Relaxed structures from a DFT study of these cases:
- (dimethylamino)trimethylsilane adsorbed on Ru(0001), with a full layer of H in fcc hollows
- the reaction SiMe3(NMe2) → C5H14NSi* + H* (by C-H scission; SiMe3(NMe2) = (dimethylamino)trimethylsilane) on Ru(0001), with a full layer of H in fcc hollows
- the reaction SiMe3(NMe2) → SiMe3* + NMe2* (SiMe3(NMe2) = (dimethylamino)trimethylsilane) on Ru(0001), with a full layer of H in fcc hollows

They can include metastable forms and reference structures, such as a clean host or a free molecule. Learned potentials proposed many of the starting structures, and made any amorphous part.

A slab (C5H31NRu64Si), relaxed in r2SCAN+rVV10 with the first 32 atoms held:
102
Lattice="10.788 0 0 -5.394 9.3427 0 0 0 27.5" pbc="T T F"
Ru 0 1.557 6
Ru 2.697 1.557 6
Ru 5.394 1.557 6
Ru 8.091 1.557 6
Ru -1.348 3.893 6
Ru 1.348 3.893 6
Ru 4.045 3.893 6
Ru 6.743 3.893 6
Ru -2.697 6.228 6
Ru 0 6.228 6
Ru 2.697 6.228 6
Ru 5.394 6.228 6
Ru -4.045 8.564 6
Ru -1.348 8.564 6
Ru 1.348 8.564 6
Ru 4.045 8.564 6
Ru 1.348 0.779 8.126
Ru 4.045 0.779 8.126
Ru 6.743 0.779 8.126
Ru 9.44 0.779 8.126
Ru 0 3.114 8.126
Ru 2.697 3.114 8.126
Ru 5.394 3.114 8.126
Ru 8.091 3.114 8.126
Ru -1.348 5.45 8.126
Ru 1.348 5.45 8.126
Ru 4.045 5.45 8.126
Ru 6.743 5.45 8.126
Ru -2.697 7.786 8.126
Ru 0 7.786 8.126
Ru 2.697 7.786 8.126
Ru 5.394 7.786 8.126
Ru -0.003 1.559 10.234
Ru 2.695 1.557 10.239
Ru 5.39 1.558 10.239
Ru 8.088 1.559 10.234
Ru -1.352 3.895 10.234
Ru 1.344 3.895 10.233
Ru 4.042 3.894 10.236
Ru 6.739 3.895 10.232
Ru -2.7 6.231 10.235
Ru -0.004 6.231 10.235
Ru 2.693 6.23 10.235
Ru 5.391 6.23 10.235
Ru -4.048 8.566 10.234
Ru -1.352 8.567 10.236
Ru 1.345 8.566 10.234
Ru 4.042 8.568 10.233
Ru 1.345 0.776 12.344
Ru 6.741 0.776 12.344
Ru 9.437 0.78 12.345
Ru -0.002 3.117 12.341
Ru 2.695 3.117 12.341
Ru 5.392 3.117 12.342
Ru 8.089 3.117 12.341
Ru -1.351 5.45 12.343
Ru 4.043 5.449 12.342
Ru 1.347 5.45 12.344
Ru 6.74 5.45 12.344
Ru -2.699 7.789 12.342
Ru -0.002 7.788 12.34
Ru 2.696 7.789 12.341
Ru 5.39 7.789 12.342
Ru 4.043 0.78 12.358
H 2.679 0.003 13.375
H 5.41 0.005 13.376
H 8.087 0.002 13.383
H 10.786 0.001 13.382
H -1.351 2.338 13.378
H 1.34 2.331 13.368
H 4.043 2.345 13.362
H 6.747 2.331 13.369
H -0.001 4.675 13.381
H 2.691 4.679 13.38
H 5.393 4.68 13.379
H 8.086 4.674 13.381
H -1.354 7.006 13.373
H 1.355 7.001 13.369
H 4.044 7.008 13.375
H 6.733 7.001 13.369
H 5.231 2.78 15.35
H 0.192 7.842 15.28
H -3.063 7.971 15.317
H 2.867 2.803 15.351
H 1.944 1.404 15.904
H 6.127 1.371 15.919
N 4.034 1.171 15.971
C 2.842 1.995 16.092
C 5.237 1.977 16.096
C 0.135 7.997 16.359
C -2.935 8.059 16.398
H 1.067 8.47 16.679
H -2.888 7.045 16.806
H 0.092 7.012 16.831
H -3.83 8.532 16.806
Si -1.374 8.983 16.833
H 2.752 2.468 17.084
H 5.327 2.454 17.086
C -1.342 9.286 18.684
H 3.193 0.535 19.01
H 4.958 0.474 18.989
H -1.368 8.342 19.233

A slab (C5H31NRu64Si), relaxed in r2SCAN+rVV10 with the first 32 atoms held:
102
Lattice="10.788 0 0 -5.394 9.3427 0 0 0 27.5" pbc="T T F"
Ru 0 1.557 6
Ru 2.697 1.557 6
Ru 5.394 1.557 6
Ru 8.091 1.557 6
Ru -1.348 3.893 6
Ru 1.348 3.893 6
Ru 4.045 3.893 6
Ru 6.743 3.893 6
Ru -2.697 6.228 6
Ru 0 6.228 6
Ru 2.697 6.228 6
Ru 5.394 6.228 6
Ru -4.045 8.564 6
Ru -1.348 8.564 6
Ru 1.348 8.564 6
Ru 4.045 8.564 6
Ru 1.348 0.779 8.126
Ru 4.045 0.779 8.126
Ru 6.743 0.779 8.126
Ru 9.44 0.779 8.126
Ru 0 3.114 8.126
Ru 2.697 3.114 8.126
Ru 5.394 3.114 8.126
Ru 8.091 3.114 8.126
Ru -1.348 5.45 8.126
Ru 1.348 5.45 8.126
Ru 4.045 5.45 8.126
Ru 6.743 5.45 8.126
Ru -2.697 7.786 8.126
Ru 0 7.786 8.126
Ru 2.697 7.786 8.126
Ru 5.394 7.786 8.126
Ru -0.003 1.56 10.235
Ru 2.694 1.561 10.237
Ru 5.39 1.558 10.235
Ru 8.087 1.559 10.236
Ru -1.352 3.894 10.234
Ru 1.347 3.895 10.237
Ru 4.041 3.894 10.238
Ru 6.74 3.895 10.235
Ru -2.701 6.231 10.233
Ru -0.004 6.231 10.233
Ru 2.693 6.23 10.235
Ru 5.391 6.23 10.235
Ru -4.049 8.566 10.233
Ru -1.352 8.566 10.233
Ru 1.344 8.566 10.234
Ru 4.043 8.567 10.236
Ru 1.344 0.782 12.342
Ru 4.045 0.782 12.343
Ru 6.74 0.779 12.343
Ru 9.438 0.782 12.345
Ru -0.002 3.113 12.343
Ru 5.391 3.116 12.341
Ru 8.089 3.116 12.344
Ru -1.354 5.452 12.34
Ru 1.348 5.454 12.343
Ru 4.043 5.451 12.341
Ru 6.74 5.452 12.345
Ru -2.7 7.784 12.341
Ru -0.002 7.787 12.343
Ru 2.693 7.788 12.342
Ru 5.393 7.788 12.344
Ru 2.697 3.114 12.355
H 5.39 -0.001 13.38
H 8.088 0.002 13.379
H 10.786 0 13.38
H -1.351 2.339 13.382
H 1.342 2.331 13.38
H 4.043 2.331 13.375
H 6.748 2.336 13.374
H -0.009 4.679 13.361
H 2.686 4.679 13.372
H 5.393 4.672 13.378
H 8.088 4.673 13.38
H -4.048 7.009 13.381
H -1.351 7.01 13.38
H 1.346 7.008 13.383
H 4.045 7.02 13.369
H -2.701 9.339 13.362
H 3.701 5.666 15.317
H 3.124 0.712 15.436
H 5.207 1.819 15.418
H 0.768 4.047 15.365
H 1.668 1.515 16.028
H 5.365 3.471 16.022
N 3.418 2.678 16.098
C 2.74 1.399 16.199
C 4.859 2.518 16.188
C 0.899 4.136 16.445
C 3.619 5.592 16.404
H 0.474 5.095 16.752
H 4.629 5.633 16.82
H 3.086 6.479 16.755
H 0.308 3.35 16.921
Si 2.702 4.05 16.917
H 2.887 0.914 17.178
H 5.181 2.116 17.162
C 2.836 3.858 18.778
H 2.326 2.955 19.125
H 3.878 3.797 19.101
H 2.382 4.708 19.294

A slab (C5H31NRu64Si), relaxed in r2SCAN+rVV10 with the first 32 atoms held:
102
Lattice="10.788 0 0 -5.394 9.3427 0 0 0 27.5" pbc="T T F"
Ru 0 1.557 6
Ru 2.697 1.557 6
Ru 5.394 1.557 6
Ru 8.091 1.557 6
Ru -1.348 3.893 6
Ru 1.348 3.893 6
Ru 4.045 3.893 6
Ru 6.743 3.893 6
Ru -2.697 6.228 6
Ru 0 6.228 6
Ru 2.697 6.228 6
Ru 5.394 6.228 6
Ru -4.045 8.564 6
Ru -1.348 8.564 6
Ru 1.348 8.564 6
Ru 4.045 8.564 6
Ru 1.348 0.779 8.126
Ru 4.045 0.779 8.126
Ru 6.743 0.779 8.126
Ru 9.44 0.779 8.126
Ru 0 3.114 8.126
Ru 2.697 3.114 8.126
Ru 5.394 3.114 8.126
Ru 8.091 3.114 8.126
Ru -1.348 5.45 8.126
Ru 1.348 5.45 8.126
Ru 4.045 5.45 8.126
Ru 6.743 5.45 8.126
Ru -2.697 7.786 8.126
Ru 0 7.786 8.126
Ru 2.697 7.786 8.126
Ru 5.394 7.786 8.126
Ru -0.002 1.559 10.238
Ru 2.692 1.558 10.239
Ru 5.391 1.56 10.235
Ru 8.088 1.559 10.233
Ru -1.352 3.894 10.233
Ru 1.346 3.896 10.234
Ru 4.042 3.893 10.234
Ru 6.739 3.895 10.233
Ru -2.7 6.231 10.234
Ru -0.004 6.23 10.234
Ru 2.694 6.231 10.235
Ru 5.391 6.23 10.233
Ru -4.049 8.567 10.237
Ru -1.352 8.568 10.234
Ru 1.345 8.566 10.235
Ru 4.043 8.567 10.236
Ru 4.043 0.779 12.344
Ru 6.741 0.78 12.344
Ru 9.436 0.779 12.343
Ru -0.002 3.118 12.342
Ru 2.694 3.116 12.343
Ru 5.393 3.117 12.343
Ru 8.088 3.117 12.341
Ru -1.35 5.451 12.343
Ru 1.346 5.452 12.344
Ru 4.045 5.45 12.341
Ru 6.741 5.45 12.343
Ru -2.698 7.787 12.343
Ru -0.003 7.787 12.342
Ru 2.695 7.788 12.343
Ru 5.39 7.788 12.342
Ru 1.347 0.779 12.356
H 5.399 -0.001 13.377
H 8.084 -0.001 13.378
H -1.346 2.347 13.368
H 1.336 2.345 13.365
H 4.045 2.339 13.372
H 6.741 2.335 13.38
H 0 4.673 13.38
H 2.693 4.681 13.377
H 5.392 4.675 13.381
H 8.087 4.673 13.379
H -4.036 7.007 13.367
H -1.352 7.01 13.379
H 1.346 7.009 13.378
H 4.037 7.006 13.375
H -2.696 9.331 13.368
H 5.379 9.338 13.373
H 9.472 1.083 15.329
H 5.657 7.648 15.31
H 3.748 0.85 15.373
H 2.528 2.873 15.374
H 0.858 2.928 15.94
N 1.755 1.026 16.007
H -2.368 8.693 15.958
C 3.073 0.427 16.127
C 1.833 2.473 16.122
C 9.622 1.065 16.411
C 5.79 7.774 16.387
H -4.096 7.233 16.679
H 8.787 0.509 16.847
H 9.557 2.092 16.777
Si 0.441 0.234 16.861
H 4.944 7.288 16.881
H 3.534 0.609 17.112
H 2.195 2.801 17.11
C 0.704 0.371 18.714
H 0.741 1.413 19.039
H -3.758 9.235 19.024
H 5.284 9.229 19.26

A slab (C5H31NRu64Si), relaxed in r2SCAN+rVV10 with the first 32 atoms held:
102
Lattice="10.788 0 0 -5.394 9.3427 0 0 0 27.5" pbc="T T F"
Ru 0 1.557 6
Ru 2.697 1.557 6
Ru 5.394 1.557 6
Ru 8.091 1.557 6
Ru -1.348 3.893 6
Ru 1.348 3.893 6
Ru 4.045 3.893 6
Ru 6.743 3.893 6
Ru -2.697 6.228 6
Ru 0 6.228 6
Ru 2.697 6.228 6
Ru 5.394 6.228 6
Ru -4.045 8.564 6
Ru -1.348 8.564 6
Ru 1.348 8.564 6
Ru 4.045 8.564 6
Ru 1.348 0.779 8.126
Ru 4.045 0.779 8.126
Ru 6.743 0.779 8.126
Ru 9.44 0.779 8.126
Ru 0 3.114 8.126
Ru 2.697 3.114 8.126
Ru 5.394 3.114 8.126
Ru 8.091 3.114 8.126
Ru -1.348 5.45 8.126
Ru 1.348 5.45 8.126
Ru 4.045 5.45 8.126
Ru 6.743 5.45 8.126
Ru -2.697 7.786 8.126
Ru 0 7.786 8.126
Ru 2.697 7.786 8.126
Ru 5.394 7.786 8.126
Ru -0.003 1.559 10.237
Ru 2.691 1.559 10.24
Ru 5.391 1.56 10.232
Ru 8.088 1.56 10.234
Ru -1.352 3.895 10.235
Ru 1.346 3.894 10.234
Ru 4.042 3.894 10.234
Ru 6.74 3.895 10.234
Ru -2.701 6.231 10.233
Ru -0.004 6.231 10.235
Ru 2.694 6.23 10.233
Ru 5.391 6.231 10.233
Ru -4.05 8.568 10.24
Ru -1.352 8.567 10.236
Ru 1.345 8.567 10.235
Ru 4.043 8.566 10.234
Ru 4.046 0.779 12.341
Ru 6.739 0.781 12.343
Ru 9.439 0.779 12.339
Ru -0.001 3.115 12.342
Ru 2.693 3.118 12.345
Ru 5.393 3.115 12.342
Ru 8.088 3.116 12.344
Ru -1.352 5.452 12.342
Ru 1.348 5.452 12.342
Ru 4.043 5.451 12.343
Ru 6.741 5.451 12.342
Ru -2.697 7.786 12.341
Ru -0.003 7.787 12.344
Ru 2.695 7.785 12.342
Ru 5.389 7.788 12.346
Ru 1.345 0.78 12.359
H 2.703 -0.001 13.36
H 5.398 0 13.38
H -1.35 2.34 13.372
H 4.043 2.344 13.367
H 6.741 2.335 13.382
H 1.355 2.352 13.377
H -2.699 4.674 13.38
H -0.005 4.683 13.368
H 2.694 4.672 13.383
H 5.392 4.673 13.377
H -1.347 7.006 13.38
H 1.347 7.01 13.378
H 4.043 7.008 13.381
H 6.734 7.007 13.37
H 2.684 9.339 13.366
H 5.381 9.325 13.376
H 9.298 0.571 15.259
H 3.609 0.914 15.341
H 0.271 3.337 15.341
H -2.893 8.172 15.339
H 2.782 2.387 15.849
H -4.542 8.019 15.949
N 1.625 0.633 15.964
C 2.9 1.325 16.069
C -3.594 8.539 16.099
C 9.483 0.484 16.332
C 0.198 3.164 16.417
H 4.087 8.764 16.587
H 8.634 0.944 16.847
Si 0.271 1.346 16.827
H -0.757 3.581 16.75
H 0.992 3.734 16.905
H 3.36 1.22 17.065
H -3.187 8.252 17.082
C 0.516 1.144 18.677
H 0.54 0.09 18.967
H 1.45 1.603 19.011
H -0.298 1.618 19.231

A slab (C5H31NRu64Si), relaxed in r2SCAN+rVV10 with the first 32 atoms held:
102
Lattice="10.788 0 0 -5.394 9.3427 0 0 0 27.5" pbc="T T F"
Ru 0 1.557 6
Ru 2.697 1.557 6
Ru 5.394 1.557 6
Ru 8.091 1.557 6
Ru -1.348 3.893 6
Ru 1.348 3.893 6
Ru 4.045 3.893 6
Ru 6.743 3.893 6
Ru -2.697 6.228 6
Ru 0 6.228 6
Ru 2.697 6.228 6
Ru 5.394 6.228 6
Ru -4.045 8.564 6
Ru -1.348 8.564 6
Ru 1.348 8.564 6
Ru 4.045 8.564 6
Ru 1.348 0.779 8.126
Ru 4.045 0.779 8.126
Ru 6.743 0.779 8.126
Ru 9.44 0.779 8.126
Ru 0 3.114 8.126
Ru 2.697 3.114 8.126
Ru 5.394 3.114 8.126
Ru 8.091 3.114 8.126
Ru -1.348 5.45 8.126
Ru 1.348 5.45 8.126
Ru 4.045 5.45 8.126
Ru 6.743 5.45 8.126
Ru -2.697 7.786 8.126
Ru 0 7.786 8.126
Ru 2.697 7.786 8.126
Ru 5.394 7.786 8.126
Ru -0.004 1.56 10.236
Ru 2.694 1.56 10.235
Ru 5.391 1.559 10.234
Ru 8.087 1.561 10.239
Ru -1.353 3.895 10.239
Ru 1.345 3.895 10.232
Ru 4.042 3.895 10.235
Ru 6.74 3.894 10.237
Ru -2.7 6.23 10.235
Ru -0.003 6.231 10.234
Ru 2.694 6.231 10.234
Ru 5.391 6.23 10.234
Ru -4.049 8.566 10.235
Ru -1.351 8.566 10.233
Ru 1.346 8.567 10.234
Ru 4.041 8.566 10.233
Ru 1.346 0.781 12.343
Ru 4.043 0.779 12.341
Ru 6.739 0.781 12.344
Ru 9.438 0.779 12.342
Ru -0.001 3.116 12.343
Ru 2.693 3.116 12.343
Ru 5.393 3.116 12.341
Ru -1.353 5.454 12.344
Ru 1.347 5.452 12.342
Ru 4.043 5.452 12.343
Ru 6.741 5.451 12.342
Ru -2.698 7.788 12.343
Ru -0.002 7.787 12.343
Ru 2.696 7.786 12.343
Ru 5.391 7.787 12.343
Ru 8.088 3.116 12.358
H 2.695 0.001 13.378
H 5.393 0.004 13.38
H 8.081 0 13.372
H -1.343 2.337 13.362
H 1.351 2.337 13.38
H 4.032 2.337 13.368
H 6.733 2.322 13.375
H -2.689 4.686 13.375
H -0.002 4.681 13.368
H 2.693 4.672 13.38
H 5.388 4.667 13.374
H -4.049 7.019 13.372
H -1.352 7.009 13.381
H 1.347 7.008 13.378
H 4.044 7.01 13.382
H -5.391 9.34 13.376
H 9.367 1.148 15.345
H 5.374 2.546 15.318
H 6.816 5.507 15.288
H -0.387 3.271 15.353
H 7.717 0.937 15.936
H -1.262 4.708 15.886
N 8.427 2.916 15.976
C 8.646 1.485 16.1
C -1.109 3.646 16.089
C 5.526 2.598 16.398
C 6.85 5.374 16.372
H 5.563 1.575 16.78
H 4.643 3.075 16.832
Si 7.049 3.58 16.838
H 5.911 5.76 16.778
H -3.132 6.001 16.761
H 9.052 1.202 17.085
H -0.643 3.541 17.083
C 7.328 3.46 18.689
H 7.47 2.424 19.008
H 8.208 4.028 19.002
H 6.47 3.856 19.238

A slab (C5H31NRu64Si), relaxed in r2SCAN+rVV10 with the first 32 atoms held:
102
Lattice="10.788 0 0 -5.394 9.3427 0 0 0 27.5" pbc="T T F"
Ru 0 1.557 6
Ru 2.697 1.557 6
Ru 5.394 1.557 6
Ru 8.091 1.557 6
Ru -1.348 3.893 6
Ru 1.348 3.893 6
Ru 4.045 3.893 6
Ru 6.743 3.893 6
Ru -2.697 6.228 6
Ru 0 6.228 6
Ru 2.697 6.228 6
Ru 5.394 6.228 6
Ru -4.045 8.564 6
Ru -1.348 8.564 6
Ru 1.348 8.564 6
Ru 4.045 8.564 6
Ru 1.348 0.779 8.126
Ru 4.045 0.779 8.126
Ru 6.743 0.779 8.126
Ru 9.44 0.779 8.126
Ru 0 3.114 8.126
Ru 2.697 3.114 8.126
Ru 5.394 3.114 8.126
Ru 8.091 3.114 8.126
Ru -1.348 5.45 8.126
Ru 1.348 5.45 8.126
Ru 4.045 5.45 8.126
Ru 6.743 5.45 8.126
Ru -2.697 7.786 8.126
Ru 0 7.786 8.126
Ru 2.697 7.786 8.126
Ru 5.394 7.786 8.126
Ru -0.003 1.56 10.234
Ru 2.693 1.559 10.233
Ru 5.391 1.559 10.236
Ru 8.088 1.558 10.233
Ru -1.352 3.895 10.234
Ru 1.344 3.896 10.235
Ru 4.042 3.895 10.235
Ru 6.739 3.894 10.234
Ru -2.7 6.231 10.234
Ru -0.004 6.231 10.237
Ru 2.693 6.231 10.234
Ru 5.391 6.231 10.233
Ru -4.049 8.567 10.234
Ru -1.351 8.566 10.239
Ru 1.344 8.565 10.239
Ru 4.042 8.566 10.233
Ru 1.346 0.781 12.344
Ru 4.043 0.782 12.343
Ru 6.74 0.781 12.343
Ru 9.437 0.779 12.342
Ru -0.002 3.115 12.343
Ru 2.694 3.115 12.342
Ru 5.391 3.116 12.344
Ru 8.088 3.115 12.343
Ru -1.351 5.452 12.343
Ru 1.346 5.452 12.343
Ru 4.044 5.452 12.343
Ru 6.739 5.452 12.341
Ru -2.7 7.785 12.344
Ru 2.695 7.785 12.344
Ru 5.392 7.787 12.341
Ru -0.003 7.787 12.358
H 0.001 0.001 13.377
H 5.39 0.008 13.362
H 1.347 2.341 13.381
H 4.042 2.347 13.378
H 6.741 2.344 13.378
H 9.434 2.332 13.375
H -0.009 4.675 13.375
H 2.703 4.669 13.372
H 5.391 4.673 13.379
H 8.084 4.663 13.37
H -1.366 7.01 13.375
H 1.36 7.012 13.376
H 4.046 7.008 13.376
H 6.74 7.007 13.38
H -2.705 9.34 13.37
H 2.701 9.337 13.371
H 4.202 0.552 15.311
H 1.437 5.579 15.316
H 6.575 0.493 15.352
H -1.832 5.75 15.377
H 2.042 8.41 15.939
H -2.137 8.54 15.935
N -0.055 8.264 15.992
C 1.167 9.04 16.108
C -1.225 9.119 16.088
C 1.369 5.715 16.397
C -1.704 5.866 16.456
H 2.309 6.151 16.742
H 1.286 4.723 16.849
H -2.583 6.384 16.845
H -1.696 4.865 16.897
Si -0.112 6.745 16.87
H 6.663 0.183 17.093
H 4.1 0.294 17.059
C -0.059 7.069 18.717
H 0.858 7.589 19.005
H -0.904 7.681 19.041
H -0.095 6.133 19.281

A slab (C5H31NRu64Si), relaxed in r2SCAN+rVV10 with the first 32 atoms held:
102
Lattice="10.788 0 0 -5.394 9.3427 0 0 0 27.5" pbc="T T F"
Ru 0 1.557 6
Ru 2.697 1.557 6
Ru 5.394 1.557 6
Ru 8.091 1.557 6
Ru -1.348 3.893 6
Ru 1.348 3.893 6
Ru 4.045 3.893 6
Ru 6.743 3.893 6
Ru -2.697 6.228 6
Ru 0 6.228 6
Ru 2.697 6.228 6
Ru 5.394 6.228 6
Ru -4.045 8.564 6
Ru -1.348 8.564 6
Ru 1.348 8.564 6
Ru 4.045 8.564 6
Ru 1.348 0.779 8.126
Ru 4.045 0.779 8.126
Ru 6.743 0.779 8.126
Ru 9.44 0.779 8.126
Ru 0 3.114 8.126
Ru 2.697 3.114 8.126
Ru 5.394 3.114 8.126
Ru 8.091 3.114 8.126
Ru -1.348 5.45 8.126
Ru 1.348 5.45 8.126
Ru 4.045 5.45 8.126
Ru 6.743 5.45 8.126
Ru -2.697 7.786 8.126
Ru 0 7.786 8.126
Ru 2.697 7.786 8.126
Ru 5.394 7.786 8.126
Ru 0.001 1.557 10.233
Ru 2.695 1.555 10.235
Ru 5.388 1.556 10.232
Ru 8.089 1.56 10.232
Ru -1.353 3.898 10.233
Ru 1.349 3.894 10.235
Ru 4.043 3.894 10.231
Ru 6.74 3.898 10.235
Ru -2.702 6.228 10.237
Ru -0.007 6.234 10.234
Ru 2.694 6.23 10.23
Ru 5.398 6.23 10.236
Ru -4.049 8.566 10.23
Ru -1.348 8.568 10.231
Ru 1.343 8.564 10.236
Ru 4.046 8.564 10.238
Ru 1.338 0.8 12.337
Ru 4.054 0.801 12.339
Ru 6.741 0.78 12.337
Ru 9.435 0.782 12.337
Ru -0.003 3.111 12.339
Ru 2.693 3.116 12.342
Ru 5.387 3.103 12.337
Ru 8.093 3.104 12.336
Ru -1.325 5.433 12.332
Ru 1.348 5.453 12.34
Ru 4.033 5.452 12.337
Ru 0.021 7.787 12.34
Ru 2.695 7.787 12.34
Ru 5.366 7.792 12.335
Ru 6.731 5.443 12.383
Ru -2.699 7.787 12.454
H 2.698 0.032 13.347
H 5.352 4.647 13.341
H -2.687 4.669 13.345
H -1.325 7.004 13.345
H -0.003 0.004 13.368
H 8.087 0.004 13.377
H 1.343 2.336 13.386
H 4.051 2.336 13.388
H 9.429 2.342 13.385
H 6.743 2.351 13.384
H 0.012 4.662 13.376
H 2.692 4.678 13.381
H 1.344 7.012 13.386
H 4.045 7.003 13.388
H 6.712 6.998 13.352
H -0.006 9.338 13.381
H -2.724 7.753 14.05
H 6.692 4.4 15.131
H -1.154 5.581 15.244
H -4.719 8.615 15.301
C 6.684 5.452 15.383
H 5.75 5.997 15.352
H -1.551 8.977 15.519
H -2.018 4.166 15.865
C -1.823 5.224 16.035
N -3.07 5.983 15.998
C -4.651 8.465 16.38
C -1.541 8.509 16.504
H -0.654 7.874 16.559
H 5.232 7.953 16.714
H 0.749 0.113 16.844
Si -3.104 7.574 16.865
H -1.332 5.358 17
H -1.423 9.298 17.252
C -3.152 7.093 18.671
H 6.765 6.472 18.892
H -2.259 6.549 18.982
H -3.218 7.992 19.29

A slab (C5H31NRu64Si, net moment 0.7 μB), relaxed in r2SCAN+rVV10 with the first 32 atoms held:
102
Lattice="10.788 0 0 -5.394 9.3427 0 0 0 27.5" pbc="T T F"
Ru 0 1.557 6
Ru 2.697 1.557 6
Ru 5.394 1.557 6
Ru 8.091 1.557 6
Ru -1.348 3.893 6
Ru 1.348 3.893 6
Ru 4.045 3.893 6
Ru 6.743 3.893 6
Ru -2.697 6.228 6
Ru 0 6.228 6
Ru 2.697 6.228 6
Ru 5.394 6.228 6
Ru -4.045 8.564 6
Ru -1.348 8.564 6
Ru 1.348 8.564 6
Ru 4.045 8.564 6
Ru 1.348 0.779 8.126
Ru 4.045 0.779 8.126
Ru 6.743 0.779 8.126
Ru 9.44 0.779 8.126
Ru 0 3.114 8.126
Ru 2.697 3.114 8.126
Ru 5.394 3.114 8.126
Ru 8.091 3.114 8.126
Ru -1.348 5.45 8.126
Ru 1.348 5.45 8.126
Ru 4.045 5.45 8.126
Ru 6.743 5.45 8.126
Ru -2.697 7.786 8.126
Ru 0 7.786 8.126
Ru 2.697 7.786 8.126
Ru 5.394 7.786 8.126
Ru 2.675 1.549 10.246
Ru 0.017 1.55 10.245
Ru 5.39 1.564 10.234
Ru 8.09 1.563 10.234
Ru -1.357 3.9 10.226
Ru 1.346 3.883 10.235
Ru 4.049 3.896 10.227
Ru 6.739 3.904 10.226
Ru -2.707 6.228 10.224
Ru -0.004 6.228 10.232
Ru 2.696 6.229 10.232
Ru 5.4 6.228 10.224
Ru -4.046 8.579 10.234
Ru -1.362 8.571 10.24
Ru 1.347 8.566 10.217
Ru 4.051 8.569 10.24
Ru 4.062 0.78 12.328
Ru 6.741 0.775 12.331
Ru 9.419 0.782 12.328
Ru -0.001 3.128 12.339
Ru 2.692 3.128 12.337
Ru 5.385 3.108 12.324
Ru 8.097 3.108 12.322
Ru -1.336 5.451 12.323
Ru 1.346 5.459 12.335
Ru 4.029 5.451 12.324
Ru -2.686 7.798 12.319
Ru 0.007 7.791 12.329
Ru 2.685 7.79 12.332
Ru 5.379 7.799 12.318
Ru 6.74 5.454 12.57
Ru 1.345 0.789 12.801
H 6.74 2.323 13.346
H -1.327 7.016 13.338
H 4.018 7.019 13.339
H -1.348 2.351 13.363
H 4.04 2.354 13.361
H 1.345 2.581 13.412
H -0.01 4.684 13.372
H 2.701 4.684 13.372
H 5.393 4.671 13.403
H 8.088 4.673 13.403
H -4.046 7.027 13.397
H 1.347 7.008 13.378
H -2.548 9.251 13.359
H 0.02 9.338 13.373
H 2.676 9.337 13.375
H 5.24 9.252 13.361
N 1.348 0.835 14.807
H 3.425 0.708 15.13
H 10.059 0.709 15.133
Si 6.738 5.487 15.101
H -0.013 2.269 15.547
H 2.71 2.267 15.547
H 5.859 3.18 15.534
H 7.623 3.183 15.535
H -1.609 5.905 15.522
H 4.296 5.9 15.521
H -2.517 7.419 15.504
H 5.202 7.416 15.504
C 0.16 1.178 15.556
C 2.536 1.177 15.554
C 6.74 3.754 15.83
C -2.553 6.371 15.812
C 5.239 6.368 15.812
H 0.272 0.863 16.599
H 2.425 0.861 16.597
H 6.739 3.844 16.922
H -2.629 6.339 16.905
H 5.314 6.336 16.904
